Relaxed structures from a DFT study of EtSH adsorbed on bare monoclinic ZrO2(-111)

They can include metastable forms and reference structures, such as a clean host or a free molecule. Learned potentials proposed many of the starting structures, and made any amorphous part.

A slab (C2H6O72SZr36), relaxed in r2SCAN+rVV10 with the first 36 atoms held:
117
Lattice="11.9703 0 0 -4.9808 11.1149 0 0 0 30" pbc="T T F"
O 8.003 3.232 5
O 2.352 6.937 5
O -3.298 10.642 5
O 10.682 0.442 5.446
O 5.032 4.147 5.446
O -0.619 7.852 5.446
O 4.436 0.532 5.537
O -1.214 4.237 5.537
O 5.106 7.942 5.537
O 8.232 0.659 5.926
Zr 9.528 2.347 5.899
O 2.582 4.364 5.926
Zr 3.877 6.052 5.899
O -3.069 8.069 5.926
Zr -1.773 9.757 5.899
O 1.8 2.027 6.142
O 8.12 5.732 6.142
O 2.47 9.437 6.142
Zr 3.832 2.599 6.155
Zr -1.819 6.304 6.155
Zr 4.501 10.009 6.155
Zr 6.307 0.128 6.431
Zr 0.589 0.353 6.428
Zr 0.657 3.833 6.431
Zr 6.909 4.058 6.428
Zr 6.976 7.538 6.431
Zr 1.258 7.763 6.428
O 5.876 2.143 6.948
O 0.226 5.848 6.948
O 6.546 9.553 6.948
O -0.562 2.257 7.149
O 5.758 5.962 7.149
O 0.108 9.667 7.149
O 8.593 3.098 7.498
O 2.943 6.803 7.498
O -2.708 10.508 7.498
O 3.78 2.964 8.136
O -1.877 6.671 8.14
O 4.446 10.366 8.139
O 6.695 0.216 8.509
O 1.041 3.92 8.51
O 7.369 7.626 8.514
O 0.24 0.301 8.739
O 6.563 4.01 8.74
O 0.912 7.717 8.736
Zr 5.542 2.068 9.049
Zr 6.216 9.474 9.049
Zr -0.122 5.783 9.063
O 4.245 0.477 9.181
O -1.405 4.175 9.191
O 4.92 7.884 9.193
Zr -0.278 2.295 9.284
Zr 6.048 6.001 9.289
Zr 0.389 9.703 9.286
Zr 8.617 3.611 9.518
Zr 2.97 7.314 9.512
Zr -2.684 11.023 9.513
O 9.74 1.721 9.608
O 4.097 5.427 9.611
O -1.555 9.14 9.622
Zr 2.799 3.833 9.748
Zr 8.452 0.129 9.754
Zr -2.832 7.528 9.783
O 1.775 1.898 10.062
O 8.099 5.6 10.081
O 2.446 9.303 10.073
O 7.294 1.976 10.297
O 1.655 5.684 10.282
O -4.001 9.385 10.304
O 4.561 2.93 10.672
O -1.099 6.627 10.679
O 5.23 10.345 10.673
O -0.251 2.818 11.304
O 6.077 6.531 11.308
O 0.435 10.277 11.297
O -2.402 11.078 11.648
O 8.9 3.637 11.651
O 3.273 7.356 11.653
O 2.462 3.764 11.85
O 8.113 0.056 11.86
O -3.172 7.47 11.9
Zr 2.106 9.25 12.342
Zr 1.428 1.856 12.37
Zr 7.68 2.068 12.375
Zr 7.755 5.551 12.378
Zr 2.029 5.776 12.352
Zr -3.626 9.495 12.377
O 0.884 7.592 12.507
O 0.211 0.182 12.648
O 6.535 3.879 12.639
Zr 4.508 3.312 12.65
Zr -1.144 7.009 12.738
Zr 5.172 10.714 12.653
O 5.768 1.543 12.933
Zr -1.195 3.558 12.899
O 0.121 5.25 12.902
Zr 5.135 7.264 12.906
O 6.422 8.96 12.911
Zr -0.536 10.985 12.884
O 9.552 1.669 13.273
O 3.901 5.37 13.269
O -1.771 9.149 13.279
O 3.306 1.764 13.356
O -2.347 5.42 13.363
O 3.961 9.166 13.365
O 0.333 2.673 13.805
O 6.651 6.364 13.807
O 0.96 10.013 13.812
H 1.818 6.749 14.914
H 0.181 8.702 14.902
S -0.392 7.559 15.403
H 0.508 4.671 15.472
C 1.173 6.71 15.801
C 0.94 5.285 16.262
H 1.89 4.831 16.549
H 1.668 7.304 16.57
H 0.278 5.262 17.129

A slab (C2H6O72SZr36), relaxed in r2SCAN+rVV10 with the first 36 atoms held:
117
Lattice="11.9703 0 0 -4.9808 11.1149 0 0 0 30" pbc="T T F"
O 8.003 3.232 5
O 2.352 6.937 5
O -3.298 10.642 5
O 10.682 0.442 5.446
O 5.032 4.147 5.446
O -0.619 7.852 5.446
O 4.436 0.532 5.537
O -1.214 4.237 5.537
O 5.106 7.942 5.537
O 8.232 0.659 5.926
Zr 9.528 2.347 5.899
O 2.582 4.364 5.926
Zr 3.877 6.052 5.899
O -3.069 8.069 5.926
Zr -1.773 9.757 5.899
O 1.8 2.027 6.142
O 8.12 5.732 6.142
O 2.47 9.437 6.142
Zr 3.832 2.599 6.155
Zr -1.819 6.304 6.155
Zr 4.501 10.009 6.155
Zr 6.307 0.128 6.431
Zr 0.589 0.353 6.428
Zr 0.657 3.833 6.431
Zr 6.909 4.058 6.428
Zr 6.976 7.538 6.431
Zr 1.258 7.763 6.428
O 5.876 2.143 6.948
O 0.226 5.848 6.948
O 6.546 9.553 6.948
O -0.562 2.257 7.149
O 5.758 5.962 7.149
O 0.108 9.667 7.149
O 8.593 3.098 7.498
O 2.943 6.803 7.498
O -2.708 10.508 7.498
O 3.776 2.954 8.139
O -1.871 6.667 8.136
O 4.442 10.374 8.141
O 6.699 0.215 8.514
O 1.045 3.921 8.509
O 7.36 7.625 8.511
O 0.242 0.307 8.736
O 6.559 4.005 8.739
O 0.913 7.715 8.74
Zr 5.547 2.064 9.05
Zr -0.108 5.773 9.049
Zr 6.198 9.488 9.063
O 4.252 0.473 9.195
O -1.404 4.182 9.186
O 4.916 7.88 9.197
Zr -0.281 2.292 9.285
Zr 6.043 5.999 9.285
Zr 0.397 9.706 9.29
Zr 8.616 3.612 9.514
Zr 2.967 7.315 9.519
Zr -2.68 11.018 9.511
O 9.743 1.73 9.617
O 4.088 5.425 9.604
O -1.554 9.132 9.609
Zr -2.852 7.537 9.748
Zr 8.468 0.118 9.783
Zr 2.802 3.834 9.753
O 1.775 1.892 10.072
O 8.096 5.602 10.061
O 2.448 9.304 10.083
O 7.299 1.974 10.305
O 1.643 5.681 10.297
O -3.995 9.39 10.282
O 4.561 2.936 10.672
O -1.089 6.637 10.672
O 5.224 10.34 10.68
O -0.24 2.852 11.299
O 6.065 6.51 11.306
O 0.422 10.229 11.31
O 8.897 3.666 11.648
O 3.248 7.34 11.653
O -2.38 11.06 11.651
O -3.189 7.466 11.85
O 8.126 0.058 11.9
O 2.462 3.758 11.858
Zr 1.435 1.837 12.341
Zr 7.674 2.084 12.378
Zr 7.748 5.558 12.371
Zr 2.03 5.771 12.376
Zr 2.102 9.252 12.38
Zr -3.621 9.482 12.352
O 0.222 0.174 12.545
O 0.884 7.58 12.647
Zr 4.502 3.304 12.653
O 6.532 3.884 12.656
Zr -1.143 7.013 12.651
Zr 5.169 10.71 12.739
O 5.751 1.547 12.907
Zr -1.205 3.568 12.888
O 0.116 5.243 12.925
Zr 5.127 7.26 12.903
O 6.431 8.95 12.881
Zr -0.517 10.966 12.909
O 9.531 1.736 13.279
O 3.899 5.369 13.276
O -1.754 9.075 13.271
O 3.291 1.757 13.367
O -2.344 5.465 13.357
O 3.968 9.124 13.365
O 0.297 2.604 13.812
O 6.657 6.38 13.807
O 0.998 10.068 13.81
H -0.44 1.214 14.884
H 7.556 9.58 15
S 10.863 0.143 15.421
H 1.848 0.653 15.393
C 7.35 10.251 15.838
C -3.417 11.097 16.208
H -2.567 10.451 16.438
H 7.043 9.612 16.667
H 1.354 0.602 17.08

A slab (C2H6O72SZr36), relaxed in r2SCAN+rVV10 with the first 36 atoms held:
117
Lattice="11.9703 0 0 -4.9808 11.1149 0 0 0 30" pbc="T T F"
O 8.003 3.232 5
O 2.352 6.937 5
O -3.298 10.642 5
O 10.682 0.442 5.446
O 5.032 4.147 5.446
O -0.619 7.852 5.446
O 4.436 0.532 5.537
O -1.214 4.237 5.537
O 5.106 7.942 5.537
O 8.232 0.659 5.926
Zr 9.528 2.347 5.899
O 2.582 4.364 5.926
Zr 3.877 6.052 5.899
O -3.069 8.069 5.926
Zr -1.773 9.757 5.899
O 1.8 2.027 6.142
O 8.12 5.732 6.142
O 2.47 9.437 6.142
Zr 3.832 2.599 6.155
Zr -1.819 6.304 6.155
Zr 4.501 10.009 6.155
Zr 6.307 0.128 6.431
Zr 0.589 0.353 6.428
Zr 0.657 3.833 6.431
Zr 6.909 4.058 6.428
Zr 6.976 7.538 6.431
Zr 1.258 7.763 6.428
O 5.876 2.143 6.948
O 0.226 5.848 6.948
O 6.546 9.553 6.948
O -0.562 2.257 7.149
O 5.758 5.962 7.149
O 0.108 9.667 7.149
O 8.593 3.098 7.498
O 2.943 6.803 7.498
O -2.708 10.508 7.498
O 3.77 2.955 8.141
O -1.881 6.65 8.133
O 4.441 10.352 8.142
O 6.693 0.209 8.513
O 1.042 3.91 8.511
O 7.356 7.626 8.508
O 0.245 0.302 8.735
O 6.561 4.005 8.737
O 0.912 7.714 8.733
Zr 5.537 2.07 9.048
Zr -0.099 5.771 9.053
Zr 6.206 9.473 9.051
O 4.255 0.472 9.216
O -1.389 4.173 9.244
O 4.919 7.88 9.229
Zr -0.277 2.281 9.289
Zr 6.044 5.993 9.288
Zr 0.392 9.696 9.29
Zr 8.617 3.602 9.514
Zr 2.958 7.295 9.528
Zr -2.683 11.018 9.514
O 9.729 1.714 9.575
O 4.095 5.424 9.602
O -1.568 9.142 9.588
Zr -2.854 7.541 9.747
Zr 8.448 0.12 9.761
Zr 2.792 3.841 9.772
O 1.784 1.894 10.084
O 8.105 5.592 10.066
O 2.448 9.288 10.085
O 7.296 1.974 10.299
O 1.65 5.683 10.292
O -4.005 9.392 10.299
O -1.087 6.697 10.631
O 4.563 2.947 10.666
O 5.249 10.371 10.674
O -0.29 2.669 11.328
O 6.082 6.498 11.308
O 0.404 10.173 11.323
O 8.908 3.63 11.654
O 3.229 7.327 11.692
O -2.407 11.055 11.66
O 8.111 0.035 11.861
O 2.448 3.752 11.879
O -3.181 7.456 11.854
Zr 1.443 1.821 12.378
Zr 7.685 2.05 12.379
Zr 7.755 5.537 12.379
Zr 2.101 9.23 12.384
Zr -3.613 9.474 12.382
Zr 2.037 5.761 12.459
Zr 4.523 3.29 12.645
O 0.033 5.199 12.641
Zr -1.149 6.983 12.614
O 6.561 3.854 12.673
O 0.876 7.553 12.715
Zr 5.183 10.699 12.659
O 0.237 0.161 12.752
O 5.764 1.514 12.88
Zr -1.204 3.538 12.875
Zr 5.145 7.241 12.901
O 6.428 8.937 12.86
Zr -0.519 10.945 12.918
O 4.014 5.32 13.199
O 9.549 1.647 13.285
O -1.754 9.077 13.281
O 3.309 1.743 13.375
O -2.346 5.449 13.379
O 3.982 9.154 13.364
O 0.372 2.743 13.827
O 6.678 6.375 13.808
O 1.006 10.059 13.82
H 1.391 4.039 14.814
H -0.558 5.589 15.142
S 1.827 5.277 15.233
H 0.461 7.928 15.259
C 0.212 5.846 15.873
C 0.249 7.339 16.154
H -0.716 7.66 16.552
H 0.01 5.276 16.78
H 1.013 7.578 16.895

A slab (C2H6O72SZr36), relaxed in r2SCAN+rVV10 with the first 36 atoms held:
117
Lattice="11.9703 0 0 -4.9808 11.1149 0 0 0 30" pbc="T T F"
O 8.003 3.232 5
O 2.352 6.937 5
O -3.298 10.642 5
O 10.682 0.442 5.446
O 5.032 4.147 5.446
O -0.619 7.852 5.446
O 4.436 0.532 5.537
O -1.214 4.237 5.537
O 5.106 7.942 5.537
O 8.232 0.659 5.926
Zr 9.528 2.347 5.899
O 2.582 4.364 5.926
Zr 3.877 6.052 5.899
O -3.069 8.069 5.926
Zr -1.773 9.757 5.899
O 1.8 2.027 6.142
O 8.12 5.732 6.142
O 2.47 9.437 6.142
Zr 3.832 2.599 6.155
Zr -1.819 6.304 6.155
Zr 4.501 10.009 6.155
Zr 6.307 0.128 6.431
Zr 0.589 0.353 6.428
Zr 0.657 3.833 6.431
Zr 6.909 4.058 6.428
Zr 6.976 7.538 6.431
Zr 1.258 7.763 6.428
O 5.876 2.143 6.948
O 0.226 5.848 6.948
O 6.546 9.553 6.948
O -0.562 2.257 7.149
O 5.758 5.962 7.149
O 0.108 9.667 7.149
O 8.593 3.098 7.498
O 2.943 6.803 7.498
O -2.708 10.508 7.498
O 3.772 2.961 8.14
O -1.876 6.657 8.139
O 4.449 10.371 8.137
O 6.69 0.216 8.511
O 1.048 3.919 8.513
O 7.364 7.624 8.51
O 0.244 0.304 8.74
O 6.562 4.011 8.736
O 0.908 7.71 8.739
Zr -0.105 5.769 9.049
Zr 6.212 9.478 9.049
Zr 5.53 2.077 9.063
O 4.247 0.47 9.203
O -1.399 4.177 9.2
O 4.918 7.886 9.19
Zr -0.273 2.295 9.289
Zr 6.04 5.996 9.286
Zr 0.392 9.703 9.285
Zr 8.62 3.607 9.514
Zr 2.966 7.318 9.511
Zr -2.683 11.017 9.519
O 9.746 1.721 9.607
O 4.092 5.435 9.613
O -1.564 9.129 9.601
Zr 8.449 0.127 9.75
Zr 2.818 3.824 9.78
Zr -2.85 7.536 9.756
O 1.778 1.893 10.082
O 8.094 5.595 10.076
O 2.446 9.308 10.059
O 7.306 1.98 10.287
O 1.648 5.678 10.299
O -4.007 9.385 10.299
O 4.559 2.939 10.677
O -1.089 6.642 10.673
O 5.232 10.344 10.672
O -0.25 2.813 11.313
O 6.075 6.541 11.304
O 0.409 10.198 11.308
O 3.243 7.371 11.644
O 8.914 3.646 11.656
O -2.402 11.046 11.656
O 8.111 0.052 11.852
O 2.475 3.759 11.895
O -3.192 7.46 11.86
Zr 1.433 1.838 12.374
Zr 7.679 2.066 12.36
Zr 7.751 5.54 12.357
Zr 2.018 5.789 12.37
Zr 2.097 9.258 12.37
Zr -3.621 9.474 12.378
O 6.543 3.872 12.584
O 0.215 0.168 12.653
Zr 4.497 3.296 12.736
Zr -1.152 7.006 12.655
O 0.88 7.584 12.661
Zr 5.176 10.714 12.652
O 5.754 1.527 12.847
Zr -1.187 3.551 12.911
O 0.099 5.247 12.909
Zr 5.112 7.271 12.888
O 6.434 8.944 12.919
Zr -0.52 10.962 12.905
O 9.553 1.66 13.267
O 3.863 5.445 13.28
O -1.755 9.068 13.278
O 3.294 1.72 13.375
O -2.359 5.458 13.366
O 3.975 9.165 13.359
O 0.339 2.662 13.813
O 6.609 6.314 13.819
O 1.005 10.078 13.805
H 5.951 4.816 14.971
S 5.365 3.655 15.389
H 2.408 3.114 15.552
H 3.654 5.265 15.784
C 3.984 4.388 16.34
C 2.861 3.382 16.508
H 3.217 2.466 16.984
H 2.081 3.807 17.142
H 4.389 4.704 17.302

A slab (C2H6O72SZr36), relaxed in r2SCAN+rVV10 with the first 36 atoms held:
117
Lattice="11.9703 0 0 -4.9808 11.1149 0 0 0 30" pbc="T T F"
O 8.003 3.232 5
O 2.352 6.937 5
O -3.298 10.642 5
O 10.682 0.442 5.446
O 5.032 4.147 5.446
O -0.619 7.852 5.446
O 4.436 0.532 5.537
O -1.214 4.237 5.537
O 5.106 7.942 5.537
O 8.232 0.659 5.926
Zr 9.528 2.347 5.899
O 2.582 4.364 5.926
Zr 3.877 6.052 5.899
O -3.069 8.069 5.926
Zr -1.773 9.757 5.899
O 1.8 2.027 6.142
O 8.12 5.732 6.142
O 2.47 9.437 6.142
Zr 3.832 2.599 6.155
Zr -1.819 6.304 6.155
Zr 4.501 10.009 6.155
Zr 6.307 0.128 6.431
Zr 0.589 0.353 6.428
Zr 0.657 3.833 6.431
Zr 6.909 4.058 6.428
Zr 6.976 7.538 6.431
Zr 1.258 7.763 6.428
O 5.876 2.143 6.948
O 0.226 5.848 6.948
O 6.546 9.553 6.948
O -0.562 2.257 7.149
O 5.758 5.962 7.149
O 0.108 9.667 7.149
O 8.593 3.098 7.498
O 2.943 6.803 7.498
O -2.708 10.508 7.498
O 3.772 2.943 8.137
O -1.878 6.651 8.137
O 4.445 10.36 8.139
O 6.692 0.216 8.514
O 1.042 3.917 8.51
O 7.361 7.624 8.512
O 0.243 0.301 8.737
O 6.559 4.004 8.733
O 0.91 7.715 8.739
Zr 5.544 2.068 9.047
Zr -0.108 5.774 9.048
Zr 6.211 9.477 9.048
O 4.256 0.469 9.228
O -1.396 4.174 9.216
O 4.923 7.882 9.214
Zr -0.278 2.286 9.288
Zr 6.041 5.991 9.288
Zr 0.39 9.702 9.314
Zr 8.618 3.605 9.518
Zr 2.965 7.316 9.516
Zr -2.679 11.013 9.521
O 9.738 1.719 9.596
O 4.085 5.427 9.591
O -1.57 9.128 9.593
Zr 8.449 0.124 9.757
Zr 2.798 3.835 9.751
Zr -2.853 7.53 9.754
O 1.78 1.885 10.075
O 8.096 5.588 10.067
O 2.45 9.305 10.07
O 7.297 1.978 10.299
O 1.645 5.689 10.291
O -4.002 9.39 10.297
O 4.573 2.96 10.658
O -1.083 6.654 10.663
O 5.243 10.359 10.669
O -0.264 2.765 11.319
O 6.053 6.472 11.315
O 0.383 10.145 11.346
O 8.901 3.633 11.661
O 3.248 7.342 11.656
O -2.396 11.05 11.686
O 2.457 3.763 11.84
O -3.204 7.439 11.845
O 8.115 0.047 11.856
Zr 1.433 1.832 12.368
Zr 7.685 2.056 12.379
Zr 7.751 5.537 12.383
Zr 2.03 5.769 12.374
Zr 2.09 9.245 12.38
Zr -3.612 9.459 12.37
Zr 4.51 3.316 12.633
Zr -1.146 6.991 12.648
O 0.231 0.151 12.707
O 6.548 3.859 12.691
O 0.895 7.56 12.708
Zr 5.181 10.698 12.652
O 5.75 1.527 12.882
Zr -1.186 3.539 12.913
O 0.104 5.219 12.862
Zr 5.13 7.251 12.906
O 6.43 8.93 12.867
Zr -0.525 10.969 12.99
O 9.548 1.654 13.286
O 3.305 1.803 13.344
O 3.896 5.362 13.281
O -1.754 9.005 13.257
O -2.344 5.445 13.369
O 3.988 9.155 13.361
O 0.346 2.66 13.815
O 6.655 6.368 13.811
O 1.058 10.096 13.822
H 5.535 1.789 15.472
H -2.785 10.795 15.525
S -1.454 10.791 15.72
H 3.055 2.019 15.792
C 3.642 1.359 16.43
C 5.101 1.776 16.474
H 5.186 2.776 16.902
H 5.696 1.094 17.082
H 3.206 1.329 17.429
